Relaxed surfaces of BSi2As (R3m)

Miller indices refer to the conventional cell with roughly a = 3.6 Å, c = 17.6 Å. A slab's termination, or an adsorbate's site, needn't be the most stable one. Unless it was free, the lattice is the bulk crystal's, which may come from another functional.

A (11-20) slab with CO added as an adsorbate (4 As, 4 B, 1 C, 1 O and 8 Si atoms), relaxed in RPBE with the first 8 atoms held:
18
Lattice="6.3521 0 0 2.1174 6.0171 0 0 0 19.3811" pbc="T T F"
Si 6.398 2.009 5.222
As 4.221 5.426 5.783
Si 4.475 3.035 6.103
B 0.181 0.201 6.194
Si 7.21 2.897 7.287
As 7.335 5.34 7.526
Si 3.034 2.021 7.602
B 5.265 6.001 7.602
Si 6.237 2.043 9.302
As 4.173 5.356 9.322
B 8.428 6.011 9.284
Si 4.041 2.941 9.543
Si 1.391 3 10.821
B 5.379 5.971 10.981
As 7.517 5.4 11.137
Si 3.332 2.046 11.687
C 4.845 5.458 12.276
O 4.481 5.165 13.336

A (11-20) slab with CO added as an adsorbate (4 As, 4 B, 1 C, 1 O and 8 Si atoms), relaxed in RPBE with the first 8 atoms held:
18
Lattice="6.3521 0 0 2.1174 6.0171 0 0 0 19.3811" pbc="T T F"
Si 6.398 2.009 5.222
As 4.221 5.426 5.783
Si 4.475 3.035 6.103
B 0.181 0.201 6.194
Si 7.21 2.897 7.287
As 7.335 5.34 7.526
Si 3.034 2.021 7.602
B 5.265 6.001 7.602
Si 6.223 2.03 9.255
B 8.432 5.999 9.28
As 4.153 5.338 9.354
Si 4.071 2.883 9.552
B 3.32 0.251 10.685
Si 1.098 3.062 10.977
As 7.378 5.526 11.102
Si 3.217 2.052 11.61
C 6.596 2.769 12.64
O 6.361 2.648 13.763

A (11-20) slab with CO added as an adsorbate (4 As, 4 B, 1 C, 1 O and 8 Si atoms), relaxed in RPBE with the first 8 atoms held:
18
Lattice="6.3521 0 0 2.1174 6.0171 0 0 0 19.3811" pbc="T T F"
Si 6.398 2.009 5.222
As 4.221 5.426 5.783
Si 4.475 3.035 6.103
B 0.181 0.201 6.194
Si 7.21 2.897 7.287
As 7.335 5.34 7.526
Si 3.034 2.021 7.602
B 5.265 6.001 7.602
As 4.202 5.343 9.296
B 8.446 5.997 9.325
Si 6.326 2.044 9.372
Si 3.998 2.959 9.545
Si 1.811 2.92 10.714
B 5.486 5.853 10.886
As 7.541 5.325 11.176
Si 2.426 1.05 12.166
C 3.849 1.784 13.091
O 4.615 2.265 13.816

A (11-20) slab (4 As, 4 B and 8 Si atoms), relaxed in RPBE with the first 8 atoms held:
16
Lattice="6.3521 0 0 2.1174 6.0171 0 0 0 19.3811" pbc="T T F"
Si 6.398 2.009 5.222
As 4.221 5.426 5.783
Si 4.475 3.035 6.103
B 0.181 0.201 6.194
Si 7.21 2.897 7.287
As 7.335 5.34 7.526
Si 3.034 2.021 7.602
B 5.265 6.001 7.602
Si 6.211 2.022 9.276
B 8.443 6.001 9.277
As 4.16 5.341 9.355
Si 4.031 2.897 9.591
B 3.358 0.198 10.69
Si 1.302 3.036 10.778
As 7.4 5.426 11.101
Si 3.222 2.002 11.664
